Relaxed structures from a DFT study of the aqueous equilibrium [Ru(C2H5O7P2)(H2O)4] ⇌ [Ru(C2H5O7P2)(OH)(H2O)3]⁻ + H⁺; ligand, in any protonation state: 1-hydroxyethane-1,1-diphosphonate

They can include metastable forms and fragments. Learned potentials proposed many of the starting structures.

A dissolved species (2 C, 13 H, 11 O, 2 P and 1 Ru atoms, doublet), relaxed in B3LYP-D4 in a continuum of water:
29
pbc="F F F"
Ru -0.221 -0.772 -1.32
O 0.971 2.987 1.701
P -0.233 2.178 1.288
O -1.304 2.341 2.481
O -0.901 2.526 -0.02
C 0.275 0.38 1.29
C 0.329 -0.171 2.716
O -0.652 -0.389 0.522
P 1.909 0.203 0.429
O 1.51 0.379 -1.053
O 2.545 -1.127 0.724
O 2.85 1.386 0.892
H 1.002 0.429 3.346
H -0.675 -0.155 3.162
H 0.694 -1.207 2.7
O 0.232 -1.23 -3.344
O -1.997 -1.927 -1.503
O 0.858 -2.477 -0.81
O -1.168 0.93 -1.952
H -2.199 2.033 2.255
H 2.291 2.169 1.212
H 0.819 -0.603 -3.8
H -0.52 -1.386 -3.941
H -2.505 -1.755 -2.315
H -2.619 -1.77 -0.772
H 1.583 -2.218 -0.168
H 0.333 -3.184 -0.398
H -2.116 0.801 -2.123
H -1.09 1.63 -1.199

A dissolved species (2 C, 15 H, 12 O, 2 P and 1 Ru atoms, doublet), relaxed in B3LYP-D4 in a continuum of water:
32
pbc="F F F"
Ru -1.421 -1.336 0.648
O 0.396 -0.914 -0.278
P 1.497 -0.024 0.325
O 1.657 -0.154 1.805
O 2.881 -0.414 -0.37
C 1.129 1.711 -0.207
C 2.359 2.605 -0.075
O 0.094 2.192 0.688
P 0.394 1.746 -1.942
O 0.966 2.861 -2.747
O 0.857 0.371 -2.646
O -1.103 1.718 -1.701
H 2.757 2.558 0.95
H 2.084 3.645 -0.3
H 3.149 2.294 -0.772
O -0.272 -2.093 2.226
O -1.565 0.432 1.769
O -1.391 -3.107 -0.492
O -2.362 -0.414 -0.933
O -3.074 -1.836 1.524
H -1.456 0.274 2.721
H -0.505 -3.311 -0.841
H 0.068 -2.994 2.09
H -3.497 -2.59 1.08
H -2.457 -0.985 -1.713
H -0.671 2.439 0.132
H 0.521 -1.498 2.298
H 0.508 -0.411 -2.166
H -0.882 1.109 1.514
H -1.667 -3.899 0.001
H 2.879 -0.399 -1.344
H -1.87 0.426 -1.242

A dissolved species (2 C, 15 H, 12 O, 2 P and 1 Ru atoms, doublet), relaxed in B3LYP-D4 in a continuum of water:
32
pbc="F F F"
Ru 1.228 -1.241 -1.127
O -0.676 -0.614 -0.816
P -1.557 -0.58 0.436
O -1.213 -1.551 1.519
O -3.058 -0.889 -0.031
C -1.608 1.172 1.05
C -1.727 2.135 -0.133
O -2.779 1.328 1.864
P -0.137 1.568 2.123
O -0.412 1.022 3.486
O -0.171 3.178 2.257
O 1.151 1.171 1.431
H -2.564 1.85 -0.788
H -1.913 3.153 0.239
H -0.805 2.138 -0.728
O 1.875 0.753 -1.028
O 0.608 -3.263 -1.195
O 3.214 -1.847 -1.279
O 1.467 -1.435 0.987
O 1.01 -1.17 -3.043
H -3.368 -0.393 -0.809
H -2.608 0.926 2.733
H 0.204 3.654 1.496
H 1.447 1.31 -1.699
H 1.573 1.106 -0.136
H -0.156 -3.431 -0.615
H 0.318 -3.53 -2.085
H 3.819 -1.21 -1.698
H 3.37 -2.704 -1.713
H 1.525 -0.512 1.353
H 0.615 -1.766 1.363
H 1.326 -0.329 -3.413

A dissolved species (2 C, 13 H, 11 O, 2 P and 1 Ru atoms, doublet), relaxed in B3LYP-D4 in a continuum of water:
29
pbc="F F F"
Ru -1.482 -0.076 0.727
O -0.532 1.36 -0.252
P 0.248 1.158 -1.613
O -0.518 0.194 -2.518
O 0.618 2.489 -2.189
C 1.785 0.19 -1.132
C 3.041 1.055 -1.089
O 1.97 -0.859 -2.099
P 1.533 -0.653 0.489
O 0.113 -1.276 0.461
O 2.564 -1.872 0.476
O 1.81 0.203 1.685
H 2.93 1.869 -0.361
H 3.221 1.493 -2.081
H 3.916 0.449 -0.806
O -2.461 -1.554 1.828
O -3.149 1.147 0.95
O -0.659 0.719 2.495
O -2.29 -0.878 -1.031
H -4.009 0.759 0.712
H -2.229 -1.61 2.772
H 0.334 0.66 2.377
H -1.649 -0.55 -1.757
H 1.103 -1.009 -2.524
H 2.59 -2.343 -0.378
H -3.263 1.582 1.813
H -2.244 -1.848 -1.042
H -0.865 1.662 2.613
H -2.426 -2.46 1.475

A dissolved species (2 C, 13 H, 11 O, 2 P and 1 Ru atoms, doublet), relaxed in B3LYP-D4 in a continuum of water:
29
pbc="F F F"
Ru -1.484 -0.039 0.699
O -0.525 1.409 -0.264
P 0.26 1.216 -1.622
O -0.504 0.262 -2.539
O 0.638 2.55 -2.187
C 1.791 0.237 -1.145
C 3.052 1.095 -1.093
O 1.973 -0.807 -2.117
P 1.53 -0.612 0.471
O 0.109 -1.235 0.431
O 2.558 -1.832 0.462
O 1.801 0.241 1.671
H 2.943 1.906 -0.36
H 3.237 1.538 -2.081
H 3.923 0.484 -0.811
O -2.481 -1.533 1.769
O -3.148 1.183 0.928
O -0.664 0.815 2.44
O -2.285 -0.817 -1.07
H -4.019 0.774 0.783
H -2.235 -1.633 2.706
H -0.928 0.36 3.257
H -1.637 -0.489 -1.79
H 1.107 -0.946 -2.547
H 2.589 -2.304 -0.392
H -3.206 1.694 1.754
H -2.255 -1.788 -1.09
H 0.326 0.696 2.358
H -2.466 -2.425 1.38

A dissolved species (2 C, 13 H, 11 O, 2 P and 1 Ru atoms, doublet), relaxed in B3LYP-D4 in a continuum of water:
29
pbc="F F F"
Ru -1.451 -0.021 0.688
O -0.378 1.437 -0.131
P 0.406 1.311 -1.498
O -0.411 0.497 -2.501
O 0.881 2.66 -1.941
C 1.861 0.189 -1.103
C 3.174 0.952 -0.948
O 1.995 -0.761 -2.175
P 1.513 -0.797 0.415
O 0.05 -1.304 0.305
O 2.448 -2.085 0.29
O 1.83 -0.092 1.697
H 3.998 0.261 -0.713
H 3.101 1.695 -0.142
H 3.408 1.475 -1.886
O -2.53 -1.554 1.615
O -3.022 1.294 1.031
O -0.588 0.598 2.505
O -2.289 -0.563 -1.149
H -3.036 1.74 1.896
H -3.169 -2.031 1.057
H -0.898 0.094 3.276
H -1.605 -0.227 -1.831
H 1.127 -0.806 -2.621
H 2.451 -2.472 -0.605
H -3.92 0.958 0.868
H -2.343 -1.527 -1.256
H 0.391 0.405 2.416
H -2.993 -1.327 2.44

A dissolved species (2 C, 13 H, 11 O, 2 P and 1 Ru atoms, doublet), relaxed in B3LYP-D4 in a continuum of water:
29
pbc="F F F"
Ru -1.437 -0.1 0.741
O -0.461 1.357 -0.175
P 0.304 1.205 -1.552
O -0.49 0.303 -2.495
O 0.7 2.554 -2.066
C 1.823 0.182 -1.129
C 3.098 1.019 -1.055
O 1.98 -0.824 -2.145
P 1.564 -0.731 0.452
O 0.13 -1.319 0.407
O 2.566 -1.971 0.372
O 1.87 0.06 1.686
H 3.007 1.801 -0.289
H 3.281 1.498 -2.027
H 3.962 0.384 -0.805
O -2.407 -1.624 1.787
O -3.077 1.145 1.032
O -0.582 0.596 2.538
O -2.274 -0.8 -1.046
H -3.942 0.802 0.747
H -3.05 -2.165 1.298
H 0.408 0.514 2.41
H -1.631 -0.451 -1.76
H 1.108 -0.937 -2.57
H 2.575 -2.399 -0.505
H -3.198 1.517 1.923
H -2.249 -1.769 -1.104
H -0.757 1.539 2.696
H -2.82 -1.386 2.635

A dissolved species (2 C, 13 H, 11 O, 2 P and 1 Ru atoms, doublet), relaxed in B3LYP-D4 in a continuum of water:
29
pbc="F F F"
Ru -0.695 -0.36 -1.701
O -1.322 -0.707 0.229
P -1.146 0.354 1.32
O -2.027 -0.219 2.517
O -1.503 1.761 0.942
C 0.637 0.349 1.844
C 0.904 -0.533 3.061
O 1.026 1.692 2.159
P 1.655 -0.211 0.392
O 1.054 0.453 -0.853
O 3.099 0.418 0.656
O 1.803 -1.7 0.32
H 0.351 -0.146 3.928
H 1.978 -0.532 3.297
H 0.587 -1.567 2.871
O 0.126 -0.011 -3.584
O -1.53 1.576 -1.721
O 0.089 -2.32 -1.606
O -2.317 -1.102 -2.448
H 0.129 -0.774 -4.188
H -2.865 -0.394 -2.828
H -1.581 1.871 -0.77
H 0.811 -2.288 -0.915
H 0.487 2.305 1.628
H -2.123 0.373 3.283
H 3.089 1.372 0.854
H -0.963 2.223 -2.174
H 0.511 -2.613 -2.43
H -0.266 0.728 -4.081

A dissolved species (2 C, 15 H, 12 O, 2 P and 1 Ru atoms, doublet), relaxed in B3LYP-D4 in a continuum of water:
32
pbc="F F F"
Ru 1.102 0.843 0.92
O -2.488 0.707 0.755
P -2.155 -0.633 0.142
O -1.722 -1.732 1.084
O -3.435 -1.214 -0.637
C -0.825 -0.35 -1.15
C -1.481 0.202 -2.426
O 0.066 0.656 -0.694
P 0.12 -1.93 -1.573
O 0.387 -2.015 -3.04
O -0.907 -3.121 -1.203
O 1.328 -2.044 -0.652
H -0.696 0.51 -3.131
H -2.097 1.08 -2.181
H -2.113 -0.551 -2.915
O -0.468 1.646 1.986
O 0.747 -1.063 1.741
O 2.735 0.038 -0.119
O 1.532 2.773 0.161
O 2.371 1.182 2.572
H 3.497 -0.16 0.451
H -0.475 2.618 1.949
H -0.225 -1.295 1.734
H 2.143 0.713 3.393
H 1.079 2.905 -0.691
H -3.947 -0.552 -1.131
H 2.477 2.91 -0.027
H -1.204 -3.048 -0.267
H -1.348 1.33 1.563
H 2.552 2.105 2.818
H 1.076 -1.667 1.023
H 2.375 -0.845 -0.455

A dissolved species (2 C, 11 H, 10 O, 2 P and 1 Ru atoms, doublet), relaxed in B3LYP-D4 in a continuum of water:
26
pbc="F F F"
Ru 0.921 0.427 0.879
O 0.744 -1.63 0.668
P 0.079 -2.065 -0.664
O 0.974 -2.665 -1.688
O -1.108 -3.087 -0.35
C -0.69 -0.449 -1.172
C -1.202 -0.422 -2.602
O 0.372 0.491 -0.976
P -1.974 -0.029 0.107
O -1.113 0.514 1.265
O -2.878 -1.182 0.4
O -2.883 1.16 -0.457
H -0.394 -0.696 -3.296
H -1.561 0.586 -2.857
H -2.031 -1.133 -2.731
O 1.477 0.303 2.93
O 2.984 0.331 0.436
O 1.059 2.539 0.991
H 3.332 1.102 -0.043
H 1.924 1.078 3.312
H 0.372 2.949 1.543
H -2.428 2.017 -0.542
H -1.885 -2.622 0.062
H 1.907 2.878 1.326
H 0.776 0.051 3.555
H 3.227 -0.446 -0.098

A dissolved species (2 C, 15 H, 12 O, 2 P and 1 Ru atoms, doublet), relaxed in B3LYP-D4 in a continuum of water:
32
pbc="F F F"
Ru 1.146 0.805 0.905
O -2.444 0.73 0.737
P -2.131 -0.613 0.122
O -1.715 -1.72 1.063
O -3.421 -1.175 -0.655
C -0.8 -0.348 -1.17
C -1.448 0.22 -2.442
O 0.113 0.637 -0.713
P 0.117 -1.943 -1.602
O 0.38 -2.026 -3.07
O -0.93 -3.119 -1.236
O 1.324 -2.081 -0.683
H -2.049 1.108 -2.193
H -2.094 -0.519 -2.933
H -0.66 0.517 -3.147
O -0.411 1.614 1.986
O 0.766 -1.101 1.714
O 2.763 -0.017 -0.147
O 1.671 2.698 0.114
O 2.421 1.116 2.557
H 3.528 -0.225 0.417
H -0.404 2.586 1.987
H -0.21 -1.315 1.706
H 2.163 0.686 3.39
H 1.383 3.454 0.654
H -3.926 -0.504 -1.147
H 1.248 2.826 -0.754
H -1.221 -3.049 -0.299
H -1.296 1.324 1.554
H 2.659 2.033 2.776
H 1.085 -1.706 0.993
H 2.393 -0.895 -0.484

A dissolved species (2 C, 15 H, 12 O, 2 P and 1 Ru atoms, doublet), relaxed in B3LYP-D4 in a continuum of water:
32
pbc="F F F"
Ru -0.559 1.034 -1.779
O 1.045 -2.197 -0.136
P -0.106 -2.164 0.836
O -1.502 -2.005 0.299
O -0.136 -3.525 1.698
C 0.202 -0.832 2.09
C 1.393 -1.143 2.993
O -0.968 -0.722 2.919
P 0.432 0.822 1.277
O -0.688 0.919 0.232
O 0.092 1.847 2.462
O 1.801 1.138 0.773
H 2.31 -1.258 2.399
H 1.545 -0.328 3.716
H 1.211 -2.073 3.55
O 0.999 -0.381 -1.943
O -0.443 1.082 -3.873
O 0.926 2.528 -1.561
O -1.968 -0.519 -1.843
O -2.019 2.306 -1.8
H 1.485 2.236 -0.801
H -2.88 -0.188 -1.797
H -1.286 0.924 -4.332
H -1.762 -0.772 2.36
H -1.676 3.209 -1.895
H -0.703 1.606 2.972
H 1.879 0.028 -1.924
H 0.737 -3.855 1.969
H -0.074 1.897 -4.255
H 1.025 -1.129 -1.257
H -1.837 -1.098 -1.027
H 1.526 2.613 -2.322

A dissolved species (2 C, 13 H, 11 O, 2 P and 1 Ru atoms, doublet), relaxed in B3LYP-D4 in a continuum of water:
29
pbc="F F F"
Ru -0.571 -1.241 -0.939
O 1.31 -0.516 -0.403
P 1.478 0.152 0.959
O 1.031 -0.653 2.147
O 3.013 0.525 1.158
C 0.538 1.737 0.907
C 0.844 2.539 -0.36
O 0.912 2.454 2.086
P -1.271 1.327 0.999
O -1.589 0.299 -0.102
O -1.43 0.623 2.43
O -2.124 2.544 0.968
H 0.347 3.519 -0.298
H 0.483 2.025 -1.259
H 1.928 2.703 -0.456
O -2.413 -2.062 -1.602
O 0.39 -2.95 -1.655
O -0.412 -0.376 -2.65
O -0.763 -2.284 0.928
H 3.434 0.983 0.408
H 0.505 3.336 2.061
H -0.685 0.002 2.613
H -3.15 -1.881 -0.993
H -2.689 -1.681 -2.455
H 1.333 -2.83 -1.86
H -0.012 -3.368 -2.437
H 0.312 0.272 -2.627
H -0.077 -1.949 1.557
H -0.669 -3.248 0.873

A dissolved species (2 C, 11 H, 10 O, 2 P and 1 Ru atoms, doublet), relaxed in B3LYP-D4 in a continuum of water:
26
pbc="F F F"
Ru 0.441 0.386 -1.258
O 0.612 1.833 0.223
P -0.295 1.572 1.453
O 0.583 1.664 2.785
O -1.486 2.451 1.599
C -0.699 -0.221 1.172
C -1.816 -0.756 2.051
O -1.055 -0.264 -0.215
P 0.896 -1.168 1.305
O 1.67 -0.806 2.531
O 0.551 -2.727 1.395
O 1.552 -0.889 -0.062
H -1.519 -0.734 3.111
H -2.053 -1.794 1.775
H -2.719 -0.141 1.928
O 0.25 -1.117 -2.737
O -0.739 1.68 -2.433
O 2.128 1.108 -2.339
H 1.187 0.879 2.873
H 0.175 -3.105 0.58
H -0.602 -1.11 -3.207
H 0.346 -2.017 -2.38
H -1.329 2.247 -1.907
H -1.308 1.237 -3.086
H 2.237 0.788 -3.251
H 2.991 1.006 -1.904

A dissolved species (2 C, 15 H, 12 O, 2 P and 1 Ru atoms, doublet), relaxed in B3LYP-D4 in a continuum of water:
32
pbc="F F F"
Ru -0.519 0.918 -1.823
O 1.108 -2.249 -0.077
P -0.05 -2.197 0.883
O -1.443 -2.069 0.325
O 0.057 -3.541 1.765
C 0.22 -0.83 2.114
C 1.419 -1.099 3.021
O -0.95 -0.763 2.941
P 0.438 0.795 1.245
O -0.673 0.853 0.186
O 0.036 1.803 2.425
O 1.809 1.077 0.717
H 2.335 -1.223 2.428
H 1.564 -0.261 3.719
H 1.247 -2.015 3.603
O 1.029 -0.512 -1.954
O -0.376 0.934 -3.916
O 1.019 2.364 -1.683
O -1.928 -0.64 -1.856
O -1.98 2.191 -1.887
H 0.698 3.271 -1.543
H -2.841 -0.308 -1.815
H -1.223 0.871 -4.39
H -1.742 -0.75 2.377
H -1.648 3.097 -1.998
H 0.333 2.718 2.277
H 1.915 -0.116 -1.982
H -0.728 -3.727 2.307
H 0.084 1.709 -4.285
H 1.066 -1.229 -1.235
H -1.793 -1.196 -1.026
H 1.515 2.125 -0.862

A dissolved species with 12 outer waters (2 C, 37 H, 23 O, 2 P and 1 Ru atoms, doublet), relaxed in B3LYP-D4 in a continuum of water:
65
pbc="F F F"
Ru -0.47 -0.406 0.614
O 0.503 0.955 -0.515
P 1.437 0.637 -1.735
O 0.8 -0.441 -2.617
O 1.833 1.906 -2.434
C 2.947 -0.222 -1.016
C 4.2 0.648 -1.098
O 3.155 -1.423 -1.785
P 2.652 -0.722 0.741
O 1.277 -1.435 0.79
O 3.738 -1.813 1.092
O 2.772 0.431 1.692
H 4.066 1.583 -0.538
H 4.41 0.896 -2.148
H 5.066 0.111 -0.682
O -1.388 -1.743 1.856
O -2.234 0.575 0.338
O 0.082 0.738 2.297
O -0.921 -1.636 -1.041
H -2.957 0.024 -0.083
H -2.059 -2.342 1.406
H 1.067 0.766 2.284
H -0.321 -1.293 -1.767
H 2.337 -1.565 -2.303
H 3.658 -2.681 0.577
H -2.618 1.06 1.122
H -0.598 -2.547 -0.857
H -0.221 1.687 2.304
H -1.848 -1.307 2.635
O -3.504 -1.19 -3.409
H -2.709 -0.645 -3.649
H -3.26 -2.103 -3.627
O -0.815 3.261 2.274
H -0.418 3.96 2.814
H -0.682 3.509 1.313
O 2.182 4.187 -0.961
H 2.43 3.842 -0.073
H 2.124 3.375 -1.523
O -3.085 1.849 2.51
H -2.358 2.52 2.544
H -3.921 2.341 2.499
O 3.46 -3.909 -0.472
H 3.468 -3.247 -1.193
H 2.509 -4.138 -0.39
O 0.607 -3.856 -0.182
H 0.914 -3.063 0.318
H 0.198 -4.436 0.478
O -2.655 -0.525 3.832
H -2.835 0.372 3.464
H -2.073 -0.376 4.592
O -3.187 -3.172 0.575
H -3.889 -3.523 1.143
H -3.607 -2.44 0.059
O -1.386 0.396 -4.017
H -0.559 0.101 -3.559
H -1.163 0.419 -4.959
O -4.059 -0.967 -0.802
H -3.87 -1.047 -1.78
H -4.983 -0.686 -0.727
O 2.635 3.164 1.594
H 1.758 3.307 1.982
H 2.722 2.182 1.557
O -0.482 3.531 -0.342
H -0.238 2.582 -0.444
H 0.363 3.983 -0.565

A dissolved species with 12 outer waters (2 C, 37 H, 23 O, 2 P and 1 Ru atoms, doublet), relaxed in B3LYP-D4 in a continuum of water:
65
pbc="F F F"
Ru 0.636 -0.983 -0.877
O 1.617 2.542 2.586
P 0.45 1.771 1.997
O -0.728 1.785 3.054
O -0.047 2.266 0.654
C 1.024 0 1.871
C 1.082 -0.622 3.268
O 0.159 -0.773 1.031
P 2.68 -0.065 1.045
O 2.321 0.199 -0.438
O 3.354 -1.387 1.26
O 3.56 1.124 1.604
H 1.71 -0.021 3.94
H 0.071 -0.68 3.694
H 1.502 -1.635 3.211
O 1.028 -1.166 -2.929
O -1.069 -2.203 -1.181
O 1.804 -2.655 -0.532
O -0.359 0.721 -1.357
H -1.671 1.701 2.676
H 2.968 1.838 2.012
H 1.558 -0.403 -3.32
H 0.184 -1.214 -3.43
H -1.402 -2.087 -2.106
H -1.791 -1.879 -0.598
H 2.471 -2.443 0.176
H 1.328 -3.514 -0.283
H -1.331 0.608 -1.566
H -0.268 1.38 -0.597
O -2.93 0.369 -1.879
H -3.349 1.269 -1.88
H -3.126 -0.029 -1.009
O 2.43 0.828 -3.919
H 2.005 1.223 -4.695
H 2.426 1.537 -3.225
O 2.015 2.641 5.301
H 1.847 2.592 4.33
H 1.166 2.407 5.705
O -2.338 3.638 0.294
H -2.266 4.552 0.607
H -1.439 3.233 0.409
O -2.563 -0.773 0.745
H -1.621 -0.676 1.032
H -2.965 -1.395 1.371
O -3.914 2.89 -1.8
H -3.324 3.252 -1.095
H -3.693 3.39 -2.601
O -0.651 -3.247 2.055
H -0.355 -2.369 1.719
H -1.618 -3.225 1.991
O 0.566 -4.812 0.233
H 0.018 -4.342 0.917
H -0.065 -5.12 -0.436
O 3.575 -3.017 -2.749
H 3.182 -2.446 -3.426
H 2.964 -2.921 -1.99
O 2.473 2.526 -1.78
H 2.396 1.737 -1.188
H 1.648 3.015 -1.646
O -3.123 1.64 2.057
H -3.043 2.386 1.421
H -3.065 0.826 1.509
O -1.667 -1.343 -3.655
H -2.193 -1.781 -4.34
H -2.247 -0.66 -3.247

A dissolved species (2 C, 12 H, 11 O, 2 P and 1 Ru atoms, charge -1, doublet), relaxed in B3LYP-D4 in a continuum of water:
28
pbc="F F F"
Ru 0.226 -1.377 1.084
O 1.442 -0.203 -0.164
P 1.029 0.416 -1.498
O 2.147 0.984 -2.303
O 0.272 -0.777 -2.308
C -0.329 1.64 -1.232
C 0.244 3.053 -1.099
O -1.164 1.55 -2.406
P -1.389 1.21 0.249
O -1.35 -0.354 0.368
O -0.774 1.854 1.484
O -2.773 1.664 -0.145
H -0.561 3.768 -0.872
H 0.991 3.106 -0.295
H 0.723 3.351 -2.043
O -0.091 -2.764 -0.487
O -0.837 -2.414 2.345
O 1.98 -2.413 1.637
O 0.597 0.02 2.614
H 2.317 -2.203 2.525
H 0.081 0.843 2.302
H -1.292 -3.153 1.91
H -0.967 -3.183 -0.448
H 1.924 -3.383 1.591
H -2.083 1.678 -2.099
H -0.467 -0.424 -2.843
H 0.184 -0.259 3.448
H -0.081 -2.231 -1.317

A dissolved species (2 C, 10 H, 10 O, 2 P and 1 Ru atoms, charge -1, doublet), relaxed in B3LYP-D4 in a continuum of water:
25
pbc="F F F"
Ru -0.991 0.156 -1.251
O -0.938 1.223 0.475
P -0.278 0.652 1.757
O -1.012 -0.725 2.134
O -0.32 1.569 2.927
C 1.442 0.16 1.274
C 2.126 -0.622 2.389
O 2.197 1.359 1.043
P 1.346 -0.795 -0.323
O 1.115 0.329 -1.386
O -0.065 -1.49 -0.297
O 2.524 -1.686 -0.515
H 3.164 -0.842 2.101
H 2.133 -0.036 3.321
H 1.608 -1.573 2.578
O -0.911 -0.857 -3.094
O -1.703 1.869 -2.304
O -2.895 -0.249 -1.091
H -0.905 -1.358 1.385
H 1.929 1.73 0.185
H -1.659 -0.684 -3.691
H -0.845 -1.824 -3.013
H -1.355 2.707 -1.952
H -2.67 1.937 -2.215
H -3.038 -0.951 -0.437

A dissolved species (2 C, 12 H, 11 O, 2 P and 1 Ru atoms, charge -1, doublet), relaxed in B3LYP-D4 in a continuum of water:
28
pbc="F F F"
Ru 0.237 -1.372 1.074
O 1.4 -0.139 -0.168
P 0.953 0.47 -1.497
O 2.044 1.084 -2.306
O 0.235 -0.744 -2.308
C -0.445 1.642 -1.213
C 0.077 3.074 -1.071
O -1.285 1.533 -2.382
P -1.477 1.161 0.271
O -1.383 -0.403 0.374
O -0.875 1.812 1.508
O -2.879 1.571 -0.106
H -0.751 3.757 -0.83
H 0.829 3.147 -0.272
H 0.537 3.397 -2.016
O -0.129 -2.741 -0.503
O -0.777 -2.47 2.32
O 2.037 -2.336 1.615
O 0.562 0.02 2.617
H 2.393 -2.072 2.481
H 0.016 0.828 2.313
H -1.245 -3.179 1.85
H -0.059 -2.214 -1.335
H 2.01 -3.309 1.621
H -2.206 1.623 -2.067
H -0.513 -0.416 -2.844
H 0.158 -0.281 3.449
H 0.537 -3.444 -0.575

A dissolved species (2 C, 12 H, 11 O, 2 P and 1 Ru atoms, charge -1, doublet), relaxed in B3LYP-D4 in a continuum of water:
28
pbc="F F F"
Ru 0.603 -1.5 0.89
O -1.14 -0.297 0.895
P -1.091 1.238 0.827
O 0.062 1.729 1.804
O -2.378 1.935 1.11
C -0.434 1.737 -0.849
C -1.561 2.133 -1.8
O 0.431 2.874 -0.688
P 0.577 0.377 -1.599
O 1.487 -0.216 -0.52
O -0.261 -0.613 -2.354
O 1.509 1.137 -2.659
H -1.156 2.389 -2.79
H -2.279 1.31 -1.92
H -2.091 3.007 -1.398
O 2.129 -2.716 0.817
O 1.391 -0.326 2.293
O -0.352 -2.613 -0.657
O -0.232 -2.763 2.386
H 0.688 0.929 2.088
H 0.889 2.793 0.167
H 1.937 1.933 -2.294
H 2.816 -2.342 0.242
H 1.196 -0.675 3.178
H -0.46 -1.981 -1.427
H -1.238 -2.932 -0.42
H 0.151 -3.657 2.382
H -1.191 -2.89 2.296

A dissolved species (2 C, 12 H, 11 O, 2 P and 1 Ru atoms, charge -1, doublet), relaxed in B3LYP-D4 in a continuum of water:
28
pbc="F F F"
Ru 1.09 0.003 1.068
O -0.865 0.377 1.174
P -1.639 1.082 -0.01
O -3.071 1.328 0.395
O -0.846 2.298 -0.479
C -1.731 -0.159 -1.405
C -1.723 0.575 -2.751
O -2.97 -0.883 -1.259
P -0.352 -1.411 -1.332
O 0.892 -0.566 -0.825
O -0.068 -1.936 -2.713
O -0.716 -2.466 -0.289
H -1.948 -0.136 -3.559
H -0.745 1.033 -2.952
H -2.486 1.369 -2.762
O 3.158 -0.402 1.028
O 1.525 1.907 0.307
O 0.593 -1.9 1.786
O 1.324 0.647 3.059
H -3.567 -0.304 -0.749
H 3.414 -1.322 1.21
H 3.607 -0.153 0.202
H 0.616 2.222 -0.056
H 1.791 2.542 0.992
H 0.028 -2.28 1.01
H 1.362 -2.484 1.886
H 1.142 -0.026 3.737
H 2.183 1.043 3.286

A dissolved species (2 C, 12 H, 11 O, 2 P and 1 Ru atoms, charge -1, doublet), relaxed in B3LYP-D4 in a continuum of water:
28
pbc="F F F"
Ru 0.568 0.026 1.385
O -1.069 0.716 0.489
P -1.959 -0.191 -0.46
O -3.264 0.504 -0.734
O -2.074 -1.596 0.131
C -0.961 -0.301 -2.031
C -1.263 0.892 -2.946
O -1.342 -1.523 -2.694
P 0.876 -0.391 -1.698
O 1.049 -1.005 -0.252
O 1.455 1.02 -1.72
O 1.416 -1.356 -2.724
H -2.31 0.845 -3.278
H -1.104 1.847 -2.427
H -0.613 0.869 -3.836
O 1.515 1.761 0.695
O 2.319 -0.667 2.332
O 0.048 1.072 3.14
O -0.397 -1.722 2.002
H -0.531 -1.872 -3.111
H 2.424 1.858 1.021
H 1.575 1.603 -0.321
H 2.699 -0.092 3.019
H 2.255 -1.556 2.72
H 0.296 2.013 3.147
H 0.367 0.696 3.978
H -1.152 -1.81 1.301
H -0.825 -1.64 2.87

A dissolved species (2 C, 10 H, 10 O, 2 P and 1 Ru atoms, charge -1, doublet), relaxed in B3LYP-D4 in a continuum of water:
25
pbc="F F F"
Ru 0.58 0.623 -1.017
O 0.462 -1.446 -1.062
P -0.533 -2.02 -0.016
O -1.765 -2.646 -0.582
O 0.225 -3.08 0.902
C -0.832 -0.523 1.032
C -2.044 -0.648 1.941
O -1.011 0.534 0.077
P 0.753 -0.093 1.948
O 1.588 0.504 0.749
O 1.38 -1.392 2.455
O 0.482 0.943 3.008
H -1.895 -1.456 2.674
H -2.946 -0.876 1.353
H -2.206 0.292 2.488
O 2.37 0.669 -2.189
O -0.497 0.733 -2.849
O 0.685 2.745 -0.947
H 0.81 -2.571 1.567
H 3.156 0.277 -1.772
H 2.643 1.539 -2.523
H -0.951 1.578 -3.007
H -1.179 0.045 -2.939
H 0.853 3.077 -0.048
H -0.126 3.193 -1.243

A dissolved species (2 C, 10 H, 10 O, 2 P and 1 Ru atoms, charge -1, doublet), relaxed in B3LYP-D4 in a continuum of water:
25
pbc="F F F"
Ru -1.017 -0.563 0.552
O -1.157 1.362 -0.099
P 0.209 2.006 -0.557
O 0.167 2.369 -2.042
O 0.639 3.122 0.36
C 1.336 0.514 -0.344
C 2.804 0.877 -0.198
O 0.851 -0.156 0.829
P 1.002 -0.689 -1.713
O -0.435 -1.15 -1.348
O 2.01 -1.783 -1.847
O 0.957 0.153 -3.066
H 3.166 1.395 -1.1
H 3.414 -0.027 -0.05
H 2.945 1.544 0.665
O -1.521 0.051 2.529
O -0.85 -2.574 1.229
O -3.083 -0.968 0.179
H 0.588 1.082 -2.857
H -2.266 -0.434 2.923
H -1.77 0.991 2.57
H -0.172 -3.084 0.754
H -0.641 -2.67 2.173
H -3.503 -0.405 -0.492
H -3.674 -0.961 0.951

A dissolved species (2 C, 12 H, 11 O, 2 P and 1 Ru atoms, charge -1, doublet), relaxed in B3LYP-D4 in a continuum of water:
28
pbc="F F F"
Ru 1.657 0.658 -0.298
O 0.444 -0.546 -1.369
P -1.093 -0.313 -1.575
O -1.621 -1.212 -2.656
O -1.395 1.181 -1.726
C -1.877 -0.753 0.075
C -2.542 -2.126 0.072
O -2.871 0.246 0.374
P -0.616 -0.645 1.417
O 0.176 0.65 1.202
O 0.214 -1.887 1.568
O -1.479 -0.476 2.76
H -3.341 -2.15 -0.683
H -2.982 -2.346 1.057
H -1.813 -2.913 -0.166
O 2.522 -1.1 0.517
O 3.045 0.671 -1.66
O 2.826 1.84 0.997
O 0.778 2.389 -1.112
H -2.636 1.036 -0.151
H -2.163 0.214 2.693
H 1.759 -1.586 0.944
H 2.866 -1.687 -0.176
H 2.974 1.476 -2.198
H 2.973 2.758 0.713
H 3.702 1.478 1.213
H 0.64 3.08 -0.444
H -0.149 2.066 -1.387

A dissolved species (2 C, 12 H, 11 O, 2 P and 1 Ru atoms, charge -1, doublet), relaxed in B3LYP-D4 in a continuum of water:
28
pbc="F F F"
Ru -0.557 0.211 1.673
O 1.238 -0.24 0.869
P 1.461 -1.269 -0.294
O 0.504 -2.457 -0.155
O 2.919 -1.601 -0.431
C 0.845 -0.393 -1.837
C 1.974 0.167 -2.696
O 0.092 -1.343 -2.617
P -0.339 0.942 -1.368
O -1.28 0.371 -0.299
O 0.323 2.241 -1.011
O -1.203 1.187 -2.699
H 2.628 -0.652 -3.029
H 1.57 0.678 -3.583
H 2.579 0.886 -2.126
O 0.097 0.1 3.505
O -1.207 -1.79 1.621
O 0.126 2.225 1.635
O -2.479 0.774 2.326
H -1.062 -2.269 2.454
H -0.131 -0.747 3.92
H -2.515 1.519 2.951
H 0.247 2.437 0.664
H -0.197 -2.041 -1.997
H -0.584 -2.214 0.933
H -1.517 0.358 -3.104
H -0.529 2.859 1.97
H -3.003 0.059 2.726
